Relaxed structures: P-3m1 Sb2Te(0001) on P-4m2 Ga2AsP(001) [zincblende (100)]

9 cells of Sb2Te(0001) on 10 of Ga2AsP(001), with [1-100] along [010]; the film is strained by +4.7% and +0.7% in the plane and −4.0% along its normal. The learned potential PET-MAD placed the film on the substrate, for up to three pairs of terminations. DFT then relaxed up to 6 Å on each side of the interface, with the rest of the substrate held and the rest of the film rigid, and the same atoms of each slab alone.

The interface (40 As, 80 Ga, 40 P, 54 Sb and 27 Te atoms), relaxed in r2SCAN+rVV10:
241
Lattice="0 7.8245 0 -19.5612 -3.9122 0 0 0 50.4" pbc="T T F"
Ga -13.693 0.003 6.642
Ga -5.868 0.003 6.642
Ga -17.605 3.915 6.642
Ga -9.781 3.915 6.642
Ga -1.956 3.915 6.642
As -19.241 0.006 6.755
As -15.971 0.004 6.76
As -11.417 0.006 6.755
As -8.146 0.004 6.76
As -3.592 0.006 6.755
As -0.322 0.004 6.76
As -15.329 3.918 6.755
As -12.058 3.916 6.76
As -7.504 3.918 6.755
As -4.234 3.916 6.76
Ga -15.648 -1.952 8.286
Ga -11.738 -1.951 8.283
Ga -15.65 1.961 8.283
Ga -11.736 1.96 8.286
Ga -7.826 1.961 8.283
Ga -3.911 1.96 8.286
Ga -0.001 1.961 8.283
Ga -7.823 5.872 8.286
Ga -3.914 5.873 8.283
Ga 0.001 5.872 8.286
P -17.606 -1.963 9.66
P -13.691 -1.949 9.66
P -13.694 1.95 9.66
P -5.869 1.95 9.66
P -17.603 1.963 9.66
P -9.778 1.963 9.66
P -1.954 1.963 9.66
P -9.781 5.862 9.66
P -5.866 5.875 9.66
P -1.957 5.862 9.66
Ga -17.605 0 10.991
Ga -13.693 0 10.991
Ga -9.781 0 10.991
Ga -5.868 0 10.991
Ga -1.956 0 10.991
Ga -17.605 3.912 10.991
Ga -13.693 3.912 10.991
Ga -9.781 3.912 10.991
Ga -5.868 3.912 10.991
Ga -1.956 3.912 10.991
As -15.649 0 12.43
As -11.737 0 12.43
As -7.825 0 12.43
As -3.912 0 12.43
As 0 0 12.43
As -15.649 3.912 12.43
As -11.737 3.912 12.43
As -7.825 3.912 12.43
As -3.912 3.912 12.43
As 0 3.912 12.43
Ga -15.649 -1.956 13.869
Ga -11.737 -1.956 13.869
Ga -15.649 1.956 13.869
Ga -11.737 1.956 13.869
Ga -7.825 1.956 13.869
Ga -3.912 1.956 13.869
Ga 0 1.956 13.869
Ga -7.825 5.868 13.869
Ga -3.912 5.868 13.869
Ga 0 5.868 13.869
P -17.605 -1.956 15.211
P -13.693 -1.956 15.211
P -9.781 -1.956 15.211
P -17.605 1.956 15.211
P -13.693 1.956 15.211
P -9.781 1.956 15.211
P -5.868 1.956 15.211
P -1.956 1.956 15.211
P -5.868 5.868 15.211
P -1.956 5.868 15.211
Ga -17.605 0 16.552
Ga -13.693 0 16.552
Ga -9.781 0 16.552
Ga -5.868 0 16.552
Ga -1.956 0 16.552
Ga -17.605 3.912 16.552
Ga -13.693 3.912 16.552
Ga -9.781 3.912 16.552
Ga -5.868 3.912 16.552
Ga -1.956 3.912 16.552
As -15.649 0 17.991
As -11.737 0 17.991
As -7.825 0 17.991
As -3.912 0 17.991
As 0 0 17.991
As -15.649 3.912 17.991
As -11.737 3.912 17.991
As -7.825 3.912 17.991
As -3.912 3.912 17.991
As 0 3.912 17.991
Ga -15.649 -1.956 19.43
Ga -11.737 -1.956 19.43
Ga -15.649 1.956 19.43
Ga -11.737 1.956 19.43
Ga -7.825 1.956 19.43
Ga -3.912 1.956 19.43
Ga 0 1.956 19.43
Ga -7.825 5.868 19.43
Ga -3.912 5.868 19.43
Ga 0 5.868 19.43
P -17.605 -1.956 20.772
P -13.693 -1.956 20.772
P -9.781 -1.956 20.772
P -17.605 1.956 20.772
P -13.693 1.956 20.772
P -9.781 1.956 20.772
P -5.868 1.956 20.772
P -1.956 1.956 20.772
P -5.868 5.868 20.772
P -1.956 5.868 20.772
Ga -17.604 0.004 22.126
Ga -13.69 0.003 22.123
Ga -9.775 0.002 22.108
Ga -5.856 0 22.118
Ga -1.955 -0.002 22.105
Ga -17.604 3.907 22.126
Ga -13.693 3.91 22.105
Ga -9.792 3.912 22.118
Ga -5.873 3.915 22.108
Ga -1.96 3.915 22.123
As -11.724 0.016 23.546
As -7.82 0.008 23.541
As -3.892 0.003 23.546
As -11.757 3.914 23.547
As -7.827 3.92 23.541
As -3.925 3.929 23.546
As -15.643 0.007 23.572
As -15.631 3.897 23.553
As -0.005 3.92 23.57
As -0.016 7.81 23.551
Ga -19.52 -1.972 24.993
Ga -15.691 -1.973 24.995
Ga -11.698 -1.943 24.979
Ga -19.535 1.964 25.038
Ga -15.676 1.964 25.04
Ga -11.681 1.967 25.007
Ga -7.811 1.965 24.995
Ga -3.945 1.97 24.979
Ga -7.838 5.878 24.994
Ga -3.963 5.881 25.006
P -13.681 -1.797 26.336
P -1.965 2.125 26.337
P -17.605 -2.227 26.397
P -5.844 1.735 26.385
P -13.648 1.771 26.388
P -17.606 2.186 26.443
P -9.758 2.196 26.397
P -9.802 5.645 26.385
P -2.001 5.682 26.39
P -5.89 6.107 26.395
Ga -17.61 -0.029 26.875
Ga -9.643 0.004 26.898
Ga -6.008 3.918 26.901
Ga -1.973 0.002 27.152
Ga -13.644 3.909 27.178
Sb -13.309 -0.096 28.731
Sb -2.374 3.822 28.761
Sb -4.504 -0.058 29.001
Sb -11.182 3.851 29.011
Sb -0.222 -0.042 29.285
Sb -15.463 3.866 29.268
Sb -17.626 0.003 29.546
Sb -8.881 0.005 29.469
Sb -6.797 3.915 29.466
Sb -11.234 1.333 30.545
Sb -13.271 -2.586 30.594
Sb -15.252 1.276 30.601
Sb -2.42 1.328 30.599
Sb -0.43 5.191 30.618
Sb -4.452 5.252 30.552
Sb -6.582 1.289 30.708
Sb -9.088 5.206 30.712
Sb -17.618 -2.608 30.798
Sb -15.433 -1.359 32.879
Sb -11.128 -1.341 32.894
Sb -8.961 2.545 32.853
Sb -17.627 2.553 32.873
Sb -13.266 2.601 32.875
Sb -4.564 2.572 32.896
Sb -0.26 2.553 32.877
Sb -6.736 6.456 32.854
Sb -2.428 6.512 32.878
Sb -17.628 -0.019 34.354
Sb -13.281 -0.019 34.354
Sb -8.934 -0.019 34.354
Sb -4.587 -0.019 34.354
Sb -0.24 -0.019 34.354
Sb -15.455 3.894 34.354
Sb -11.108 3.894 34.354
Sb -6.761 3.894 34.354
Sb -2.414 3.894 34.354
Te -17.629 -2.656 36.761
Te -13.282 -2.656 36.761
Te -15.456 1.256 36.761
Te -11.109 1.256 36.761
Te -6.762 1.256 36.761
Te -2.415 1.256 36.761
Te -8.935 5.168 36.761
Te -4.589 5.168 36.761
Te -0.242 5.168 36.761
Sb -15.455 -1.344 38.392
Sb -11.108 -1.344 38.392
Sb -6.761 -1.344 38.392
Sb -17.629 2.568 38.392
Sb -13.282 2.568 38.392
Sb -8.935 2.568 38.392
Sb -4.588 2.568 38.392
Sb -0.241 2.568 38.392
Sb -2.414 6.48 38.392
Te -17.628 0.021 40.252
Te -13.281 0.021 40.252
Te -8.934 0.02 40.252
Te -4.587 0.02 40.252
Te -0.24 0.021 40.252
Te -15.455 3.933 40.252
Te -11.108 3.933 40.252
Te -6.761 3.933 40.252
Te -2.414 3.933 40.252
Sb -17.623 -2.538 42.162
Sb -13.277 -2.538 42.162
Sb -15.45 1.374 42.162
Sb -11.103 1.374 42.162
Sb -6.756 1.374 42.162
Sb -2.409 1.374 42.162
Sb -8.93 5.287 42.162
Sb -4.583 5.287 42.162
Sb -0.236 5.287 42.162
Te -15.453 -1.216 43.783
Te -11.106 -1.216 43.783
Te -6.759 -1.216 43.783
Te -17.626 2.696 43.783
Te -13.28 2.696 43.783
Te -8.932 2.696 43.783
Te -4.586 2.696 43.783
Te -0.239 2.696 43.783
Te -2.412 6.608 43.783

The strained slab of P-3m1 Sb2Te(0001) alone (54 Sb and 27 Te atoms), relaxed in r2SCAN+rVV10:
81
Lattice="0 7.8245 0 -19.5612 -3.9122 0 0 0 28" pbc="T T F"
Sb -17.622 -0.015 6.661
Sb -13.275 -0.016 6.661
Sb -8.928 -0.016 6.662
Sb -4.582 -0.016 6.661
Sb -0.234 -0.016 6.661
Sb -15.448 3.897 6.661
Sb -11.101 3.896 6.661
Sb -6.754 3.897 6.661
Sb -2.408 3.896 6.663
Sb -17.621 -2.616 8.144
Sb -13.274 -2.616 8.144
Sb -15.448 1.296 8.144
Sb -11.101 1.295 8.144
Sb -6.754 1.296 8.144
Sb -2.407 1.295 8.144
Sb -8.928 5.207 8.144
Sb -4.58 5.208 8.144
Sb -0.233 5.208 8.144
Sb -15.452 -1.272 10.402
Sb -11.105 -1.272 10.403
Sb -6.758 -1.272 10.402
Sb -17.625 2.64 10.402
Sb -13.278 2.64 10.402
Sb -8.932 2.64 10.403
Sb -4.585 2.64 10.402
Sb -0.238 2.64 10.403
Sb -2.411 6.552 10.403
Sb -17.625 0.047 11.877
Sb -13.278 0.047 11.877
Sb -8.931 0.047 11.877
Sb -4.584 0.047 11.877
Sb -0.237 0.047 11.877
Sb -15.451 3.96 11.877
Sb -11.104 3.96 11.877
Sb -6.757 3.96 11.877
Sb -2.41 3.96 11.877
Te -17.626 -2.59 14.285
Te -13.279 -2.59 14.285
Te -15.453 1.322 14.285
Te -11.106 1.322 14.285
Te -6.759 1.322 14.285
Te -2.412 1.322 14.285
Te -8.932 5.234 14.285
Te -4.585 5.234 14.285
Te -0.238 5.234 14.285
Sb -15.452 -1.278 15.916
Sb -11.105 -1.278 15.916
Sb -6.758 -1.278 15.916
Sb -17.625 2.634 15.916
Sb -13.279 2.634 15.916
Sb -8.931 2.634 15.916
Sb -4.585 2.634 15.916
Sb -0.238 2.634 15.916
Sb -2.411 6.546 15.916
Te -17.625 0.086 17.776
Te -13.278 0.086 17.776
Te -8.931 0.087 17.776
Te -4.584 0.086 17.776
Te -0.237 0.087 17.776
Te -15.451 3.999 17.776
Te -11.104 3.999 17.776
Te -6.757 3.999 17.776
Te -2.41 3.999 17.776
Sb -17.62 -2.472 19.686
Sb -13.273 -2.472 19.686
Sb -15.447 1.44 19.686
Sb -11.1 1.44 19.686
Sb -6.753 1.44 19.686
Sb -2.406 1.44 19.686
Sb -8.926 5.353 19.686
Sb -4.579 5.353 19.686
Sb -0.233 5.353 19.686
Te -15.45 -1.15 21.307
Te -11.103 -1.15 21.307
Te -6.756 -1.15 21.307
Te -17.623 2.762 21.307
Te -13.276 2.762 21.307
Te -8.929 2.762 21.307
Te -4.582 2.762 21.307
Te -0.235 2.762 21.307
Te -2.409 6.674 21.307

The interface (40 As, 80 Ga, 40 P, 54 Sb and 27 Te atoms), relaxed in r2SCAN+rVV10:
241
Lattice="0 7.8245 0 -19.5612 -3.9122 0 0 0 50.4" pbc="T T F"
Ga -15.651 -1.956 6.583
Ga -11.739 1.956 6.583
Ga -3.915 1.956 6.583
Ga -7.827 5.868 6.583
Ga -0.003 5.868 6.583
P -17.834 -1.953 6.699
P -13.47 -1.954 6.697
P -10.009 -1.953 6.699
P -17.383 1.958 6.697
P -13.921 1.96 6.699
P -9.558 1.958 6.697
P -6.097 1.96 6.699
P -1.734 1.958 6.697
P -5.646 5.87 6.697
P -2.185 5.872 6.699
Ga -17.61 0.001 8.128
Ga -13.694 0.002 8.126
Ga -9.785 0.001 8.128
Ga -5.87 0.002 8.126
Ga -1.961 0.001 8.128
Ga -17.607 3.914 8.126
Ga -13.697 3.914 8.128
Ga -9.782 3.914 8.126
Ga -5.873 3.914 8.128
Ga -1.958 3.914 8.126
As -15.652 0.003 9.588
As -11.739 -0.002 9.59
As -7.828 0.003 9.588
As -3.914 -0.002 9.59
As -0.003 0.002 9.588
As -15.651 3.91 9.59
As -11.74 3.915 9.588
As -7.827 3.91 9.59
As -3.916 3.915 9.588
As -0.002 3.91 9.59
Ga -15.649 -1.956 11.013
Ga -11.737 -1.956 11.013
Ga -15.649 1.956 11.013
Ga -11.737 1.956 11.013
Ga -7.825 1.956 11.013
Ga -3.912 1.956 11.013
Ga 0 1.956 11.013
Ga -7.825 5.868 11.013
Ga -3.912 5.868 11.013
Ga 0 5.868 11.013
P -17.605 -1.956 12.355
P -13.693 -1.956 12.355
P -9.781 -1.956 12.355
P -17.605 1.956 12.355
P -13.693 1.956 12.355
P -9.781 1.956 12.355
P -5.868 1.956 12.355
P -1.956 1.956 12.355
P -5.868 5.868 12.355
P -1.956 5.868 12.355
Ga -17.605 0 13.696
Ga -13.693 0 13.696
Ga -9.781 0 13.696
Ga -5.868 0 13.696
Ga -1.956 0 13.696
Ga -17.605 3.912 13.696
Ga -13.693 3.912 13.696
Ga -9.781 3.912 13.696
Ga -5.868 3.912 13.696
Ga -1.956 3.912 13.696
As -15.649 0 15.135
As -11.737 0 15.135
As -7.825 0 15.135
As -3.912 0 15.135
As 0 0 15.135
As -15.649 3.912 15.135
As -11.737 3.912 15.135
As -7.825 3.912 15.135
As -3.912 3.912 15.135
As 0 3.912 15.135
Ga -15.649 -1.956 16.574
Ga -11.737 -1.956 16.574
Ga -15.649 1.956 16.574
Ga -11.737 1.956 16.574
Ga -7.825 1.956 16.574
Ga -3.912 1.956 16.574
Ga 0 1.956 16.574
Ga -7.825 5.868 16.574
Ga -3.912 5.868 16.574
Ga 0 5.868 16.574
P -17.605 -1.956 17.916
P -13.693 -1.956 17.916
P -9.781 -1.956 17.916
P -17.605 1.956 17.916
P -13.693 1.956 17.916
P -9.781 1.956 17.916
P -5.868 1.956 17.916
P -1.956 1.956 17.916
P -5.868 5.868 17.916
P -1.956 5.868 17.916
Ga -17.605 0 19.257
Ga -13.693 0 19.257
Ga -9.781 0 19.257
Ga -5.868 0 19.257
Ga -1.956 0 19.257
Ga -17.605 3.912 19.257
Ga -13.693 3.912 19.257
Ga -9.781 3.912 19.257
Ga -5.868 3.912 19.257
Ga -1.956 3.912 19.257
As -15.649 0 20.696
As -11.737 0 20.696
As -7.825 0 20.696
As -3.912 0 20.696
As 0 0 20.696
As -15.649 3.912 20.696
As -11.737 3.912 20.696
As -7.825 3.912 20.696
As -3.912 3.912 20.696
As 0 3.912 20.696
Ga -15.638 -1.954 22.147
Ga -11.737 -1.956 22.122
Ga -15.648 1.956 22.122
Ga -11.746 1.958 22.147
Ga -7.822 1.96 22.133
Ga -0.002 1.96 22.133
Ga -7.816 5.865 22.143
Ga -3.912 5.865 22.12
Ga -0.008 5.865 22.142
Ga -3.913 1.96 22.153
P -9.793 -1.958 23.459
P -17.613 -1.948 23.475
P -13.668 -1.944 23.476
P -17.593 1.954 23.459
P -13.716 1.969 23.476
P -9.772 1.964 23.476
P -5.881 1.965 23.493
P -1.943 1.965 23.492
P -5.842 5.862 23.469
P -1.982 5.862 23.468
Ga -17.611 0.011 24.833
Ga -13.684 0.016 24.83
Ga -9.753 -0.005 24.812
Ga -5.906 -0.012 24.821
Ga -1.921 -0.012 24.82
Ga -17.631 3.907 24.811
Ga -13.701 3.928 24.831
Ga -9.774 3.924 24.834
Ga -5.903 3.929 24.856
Ga -1.923 3.929 24.855
As -7.819 -0.36 26.332
As -15.624 -0.313 26.33
As -11.718 0.333 26.309
As -3.913 0.274 26.285
As -11.762 3.601 26.33
As -3.913 3.617 26.344
As -15.668 4.245 26.31
As -0.006 7.465 26.329
As -19.549 0.347 26.359
As -7.839 4.259 26.362
Ga -19.485 -1.969 26.789
Ga -7.902 1.943 26.791
Ga -11.594 -1.943 26.876
Ga -15.79 1.968 26.874
Ga -3.91 5.87 27.091
Sb -3.908 1.867 28.952
Sb -14.736 -2.015 29.071
Sb -12.642 1.896 29.071
Sb -6.026 5.818 29.16
Sb -1.793 5.818 29.16
Sb -10.425 -1.982 29.381
Sb -16.953 1.931 29.381
Sb -19.088 -1.969 29.482
Sb -8.29 1.942 29.484
Sb -5.97 3.267 30.644
Sb -1.846 3.268 30.645
Sb -16.794 -0.68 30.731
Sb -3.91 -0.665 30.677
Sb -12.649 -0.63 30.692
Sb -10.585 3.232 30.731
Sb -14.729 3.283 30.692
Sb -8.184 -0.682 30.758
Sb -19.195 3.232 30.757
Sb -16.942 -3.305 32.925
Sb -19.142 0.611 32.928
Sb -14.768 0.64 32.949
Sb -10.443 0.608 32.925
Sb -6.074 0.623 32.942
Sb -1.749 0.623 32.942
Sb -8.245 4.524 32.929
Sb -12.617 4.552 32.949
Sb -3.912 4.567 32.933
Sb -19.127 -1.964 34.413
Sb -14.78 -1.964 34.413
Sb -10.433 -1.964 34.413
Sb -16.954 1.948 34.413
Sb -12.607 1.948 34.413
Sb -8.26 1.948 34.413
Sb -3.913 1.948 34.413
Sb -6.086 5.86 34.413
Sb -1.739 5.86 34.413
Te -16.955 -0.69 36.821
Te -12.608 -0.69 36.821
Te -8.261 -0.69 36.821
Te -3.914 -0.69 36.821
Te -19.128 3.223 36.821
Te -14.782 3.223 36.821
Te -10.434 3.223 36.821
Te -6.088 3.223 36.821
Te -1.741 3.223 36.821
Sb -16.954 -3.29 38.452
Sb -19.128 0.622 38.452
Sb -14.781 0.622 38.452
Sb -10.434 0.622 38.452
Sb -6.087 0.622 38.452
Sb -1.74 0.622 38.452
Sb -12.607 4.535 38.452
Sb -8.26 4.535 38.452
Sb -3.914 4.535 38.452
Te -19.127 -1.925 40.312
Te -14.78 -1.925 40.312
Te -10.433 -1.925 40.312
Te -16.954 1.987 40.312
Te -12.607 1.987 40.312
Te -8.26 1.987 40.312
Te -3.913 1.987 40.312
Te -6.086 5.899 40.312
Te -1.739 5.899 40.312
Sb -16.949 -0.571 42.222
Sb -12.602 -0.571 42.222
Sb -8.255 -0.571 42.222
Sb -3.908 -0.571 42.222
Sb -19.122 3.341 42.222
Sb -14.776 3.341 42.222
Sb -10.429 3.341 42.222
Sb -6.082 3.341 42.222
Sb -1.735 3.341 42.222
Te -16.952 -3.162 43.843
Te -14.779 0.75 43.843
Te -19.125 0.75 43.843
Te -10.432 0.75 43.843
Te -6.085 0.75 43.843
Te -1.738 0.75 43.843
Te -12.605 4.662 43.843
Te -8.258 4.662 43.843
Te -3.911 4.662 43.843

The interface (40 As, 80 Ga, 40 P, 54 Sb and 27 Te atoms), relaxed in r2SCAN+rVV10:
241
Lattice="0 7.8245 0 -19.5612 -3.9122 0 0 0 50.4" pbc="T T F"
Ga -15.651 -1.956 6.506
Ga -11.739 1.956 6.506
Ga -3.915 1.956 6.506
Ga -7.827 5.868 6.506
Ga -0.003 5.868 6.506
P -17.834 -1.953 6.622
P -13.47 -1.954 6.62
P -10.009 -1.953 6.622
P -17.383 1.958 6.62
P -13.921 1.96 6.622
P -9.558 1.958 6.62
P -6.097 1.96 6.622
P -1.734 1.958 6.62
P -5.646 5.87 6.62
P -2.185 5.872 6.622
Ga -13.694 0.002 8.049
Ga -5.87 0.002 8.049
Ga -17.607 3.914 8.049
Ga -9.782 3.914 8.049
Ga -1.958 3.914 8.049
Ga -17.61 0.001 8.051
Ga -9.785 0.001 8.051
Ga -1.961 0.001 8.051
Ga -13.697 3.914 8.051
Ga -5.873 3.914 8.051
As -15.652 0.003 9.511
As -11.739 -0.002 9.513
As -7.828 0.003 9.511
As -3.914 -0.002 9.513
As -0.003 0.002 9.511
As -15.651 3.91 9.513
As -11.74 3.915 9.511
As -7.827 3.91 9.513
As -3.916 3.915 9.511
As -0.002 3.91 9.513
Ga -15.649 -1.956 10.936
Ga -11.737 -1.956 10.936
Ga -15.649 1.956 10.936
Ga -11.737 1.956 10.936
Ga -7.825 1.956 10.936
Ga -3.912 1.956 10.936
Ga 0 1.956 10.936
Ga -7.825 5.868 10.936
Ga -3.912 5.868 10.936
Ga 0 5.868 10.936
P -17.605 -1.956 12.278
P -13.693 -1.956 12.278
P -9.781 -1.956 12.278
P -17.605 1.956 12.278
P -13.693 1.956 12.278
P -9.781 1.956 12.278
P -5.868 1.956 12.278
P -1.956 1.956 12.278
P -5.868 5.868 12.278
P -1.956 5.868 12.278
Ga -17.605 0 13.619
Ga -13.693 0 13.619
Ga -9.781 0 13.619
Ga -5.868 0 13.619
Ga -1.956 0 13.619
Ga -17.605 3.912 13.619
Ga -13.693 3.912 13.619
Ga -9.781 3.912 13.619
Ga -5.868 3.912 13.619
Ga -1.956 3.912 13.619
As -15.649 0 15.058
As -11.737 0 15.058
As -7.825 0 15.058
As -3.912 0 15.058
As 0 0 15.058
As -15.649 3.912 15.058
As -11.737 3.912 15.058
As -7.825 3.912 15.058
As -3.912 3.912 15.058
As 0 3.912 15.058
Ga -15.649 -1.956 16.497
Ga -11.737 -1.956 16.497
Ga -15.649 1.956 16.497
Ga -11.737 1.956 16.497
Ga -7.825 1.956 16.497
Ga -3.912 1.956 16.497
Ga 0 1.956 16.497
Ga -7.825 5.868 16.497
Ga -3.912 5.868 16.497
Ga 0 5.868 16.497
P -17.605 -1.956 17.839
P -13.693 -1.956 17.839
P -9.781 -1.956 17.839
P -17.605 1.956 17.839
P -13.693 1.956 17.839
P -9.781 1.956 17.839
P -5.868 1.956 17.839
P -1.956 1.956 17.839
P -5.868 5.868 17.839
P -1.956 5.868 17.839
Ga -17.605 0 19.18
Ga -13.693 0 19.18
Ga -9.781 0 19.18
Ga -5.868 0 19.18
Ga -1.956 0 19.18
Ga -17.605 3.912 19.18
Ga -13.693 3.912 19.18
Ga -9.781 3.912 19.18
Ga -5.868 3.912 19.18
Ga -1.956 3.912 19.18
As -15.649 0 20.619
As -11.737 0 20.619
As -7.825 0 20.619
As -3.912 0 20.619
As 0 0 20.619
As -15.649 3.912 20.619
As -11.737 3.912 20.619
As -7.825 3.912 20.619
As -3.912 3.912 20.619
As 0 3.912 20.619
Ga -11.737 -1.957 22.043
Ga -0.001 1.956 22.046
Ga -3.911 5.868 22.045
Ga -15.641 -1.957 22.064
Ga -15.641 1.956 22.059
Ga -11.736 1.957 22.077
Ga -7.832 1.957 22.06
Ga -3.909 1.957 22.068
Ga -7.832 5.867 22.064
Ga -0.004 5.869 22.068
P -17.615 -1.956 23.381
P -13.67 -1.959 23.386
P -9.803 -1.959 23.386
P -17.594 1.958 23.398
P -13.7 1.955 23.419
P -9.774 1.954 23.42
P -5.879 1.958 23.4
P -1.938 1.96 23.393
P -5.857 5.868 23.381
P -1.974 5.872 23.392
Ga -17.596 -0.009 24.743
Ga -5.878 -0.011 24.743
Ga -1.959 0.004 24.744
Ga -17.598 3.923 24.747
Ga -5.876 3.925 24.748
Ga -1.951 3.918 24.745
Ga -13.699 -0.022 24.759
Ga -9.774 -0.024 24.76
Ga -13.702 3.93 24.762
Ga -9.772 3.931 24.763
As -19.559 0.332 26.247
As -3.913 0.331 26.245
As -3.901 3.585 26.244
As -0.01 7.494 26.245
As -15.647 -0.362 26.262
As -7.826 -0.364 26.263
As -11.737 0.271 26.256
As -11.738 3.618 26.253
As -15.651 4.263 26.27
As -7.823 4.263 26.271
Ga -15.678 1.947 26.637
Ga -7.798 1.946 26.633
Ga -19.497 -1.957 26.752
Ga -3.974 5.868 26.764
Ga -11.742 -1.973 27.046
Te -11.761 1.954 29.082
Te -13.842 -1.926 29.157
Te -9.667 -1.923 29.165
Te -3.012 1.977 29.18
Te -0.954 5.891 29.179
Te -18.271 -1.889 29.327
Te -5.247 5.934 29.319
Te -16.134 2.039 29.425
Te -7.389 2.038 29.429
Sb -11.761 -0.556 30.782
Sb -2.984 -0.539 30.836
Sb -0.979 3.376 30.836
Sb -13.79 3.403 30.855
Sb -9.725 3.405 30.861
Sb -18.36 3.427 30.966
Sb -5.155 3.424 30.961
Sb -16.091 -0.452 31.051
Sb -7.426 -0.452 31.054
Te -16.113 -3.175 32.807
Te -18.254 0.737 32.814
Te -13.931 0.739 32.828
Te -9.588 0.74 32.827
Te -5.266 0.739 32.818
Te -0.911 0.733 32.848
Te -11.76 4.639 32.833
Te -7.409 4.648 32.807
Te -3.048 4.645 32.848
Sb -18.279 -1.801 34.74
Sb -13.932 -1.801 34.74
Sb -9.585 -1.801 34.74
Sb -16.105 2.111 34.74
Sb -11.758 2.111 34.74
Sb -7.411 2.111 34.74
Sb -3.064 2.111 34.74
Sb -5.238 6.023 34.74
Sb -0.891 6.023 34.74
Te -16.104 -0.491 36.372
Te -11.757 -0.491 36.372
Te -7.41 -0.491 36.372
Te -3.064 -0.491 36.372
Te -18.278 3.421 36.372
Te -13.931 3.421 36.372
Te -9.584 3.421 36.372
Te -5.237 3.421 36.372
Te -0.89 3.421 36.372
Sb -16.105 -3.13 38.779
Sb -18.279 0.783 38.779
Sb -13.932 0.783 38.779
Sb -9.585 0.783 38.779
Sb -5.238 0.783 38.779
Sb -0.891 0.783 38.779
Sb -11.758 4.695 38.779
Sb -7.412 4.695 38.779
Sb -3.065 4.695 38.779
Sb -18.279 -1.802 40.231
Sb -13.932 -1.802 40.231
Sb -9.585 -1.802 40.231
Sb -16.105 2.11 40.231
Sb -11.758 2.11 40.231
Sb -7.411 2.11 40.231
Sb -3.064 2.11 40.231
Sb -5.238 6.022 40.231
Sb -0.891 6.022 40.231
Sb -16.1 -0.451 42.498
Sb -11.753 -0.451 42.498
Sb -7.406 -0.451 42.498
Sb -3.059 -0.451 42.498
Sb -18.273 3.461 42.498
Sb -13.926 3.461 42.498
Sb -9.579 3.461 42.498
Sb -5.232 3.461 42.498
Sb -0.885 3.461 42.498
Sb -16.099 -3.039 43.963
Sb -18.273 0.873 43.963
Sb -13.926 0.873 43.963
Sb -9.579 0.873 43.963
Sb -5.232 0.873 43.963
Sb -0.885 0.873 43.963
Sb -11.752 4.785 43.963
Sb -7.405 4.785 43.963
Sb -3.058 4.785 43.963

The strained slab of P-3m1 Sb2Te(0001) alone (54 Sb and 27 Te atoms), relaxed in r2SCAN+rVV10:
81
Lattice="0 7.8245 0 -19.5612 -3.9122 0 0 0 28" pbc="T T F"
Te -18.282 -1.893 6.638
Te -13.937 -1.893 6.638
Te -9.59 -1.892 6.639
Te -16.11 2.019 6.638
Te -11.763 2.019 6.639
Te -7.415 2.02 6.64
Te -3.068 2.02 6.639
Te -5.241 5.933 6.639
Te -0.894 5.931 6.638
Sb -16.11 -0.572 8.259
Sb -11.764 -0.573 8.258
Sb -7.415 -0.571 8.259
Sb -3.067 -0.572 8.258
Sb -18.283 3.34 8.258
Sb -13.937 3.339 8.259
Sb -9.589 3.34 8.258
Sb -5.242 3.341 8.258
Sb -0.894 3.34 8.258
Te -16.113 -3.13 10.178
Te -18.286 0.782 10.178
Te -13.94 0.782 10.178
Te -9.592 0.782 10.177
Te -5.245 0.782 10.176
Te -0.898 0.782 10.178
Te -11.765 4.694 10.177
Te -7.418 4.695 10.177
Te -3.071 4.694 10.177
Sb -18.287 -1.768 12.084
Sb -13.94 -1.768 12.084
Sb -9.593 -1.768 12.084
Sb -16.113 2.145 12.084
Sb -11.766 2.145 12.084
Sb -7.42 2.145 12.084
Sb -3.073 2.145 12.084
Sb -5.246 6.057 12.084
Sb -0.899 6.057 12.084
Te -16.113 -0.457 13.716
Te -11.766 -0.457 13.716
Te -7.419 -0.457 13.716
Te -3.072 -0.457 13.716
Te -18.286 3.455 13.716
Te -13.939 3.455 13.716
Te -9.592 3.455 13.716
Te -5.245 3.455 13.716
Te -0.898 3.455 13.716
Sb -16.114 -3.096 16.123
Sb -18.287 0.817 16.123
Sb -13.94 0.817 16.123
Sb -9.593 0.816 16.123
Sb -5.246 0.817 16.123
Sb -0.899 0.817 16.123
Sb -11.767 4.729 16.123
Sb -7.42 4.729 16.123
Sb -3.073 4.729 16.123
Sb -18.287 -1.769 17.576
Sb -13.94 -1.769 17.576
Sb -9.593 -1.769 17.576
Sb -16.113 2.143 17.576
Sb -11.766 2.143 17.576
Sb -7.419 2.144 17.576
Sb -3.073 2.143 17.576
Sb -5.246 6.056 17.576
Sb -0.899 6.056 17.576
Sb -16.108 -0.417 19.842
Sb -11.761 -0.417 19.842
Sb -7.414 -0.417 19.842
Sb -3.067 -0.417 19.842
Sb -18.281 3.495 19.842
Sb -13.934 3.495 19.842
Sb -9.588 3.495 19.842
Sb -5.241 3.495 19.842
Sb -0.894 3.495 19.842
Sb -16.107 -3.005 21.307
Sb -18.281 0.907 21.307
Sb -13.934 0.907 21.307
Sb -9.587 0.907 21.307
Sb -5.24 0.907 21.307
Sb -0.893 0.907 21.307
Sb -11.761 4.819 21.307
Sb -7.414 4.819 21.307
Sb -3.067 4.819 21.307
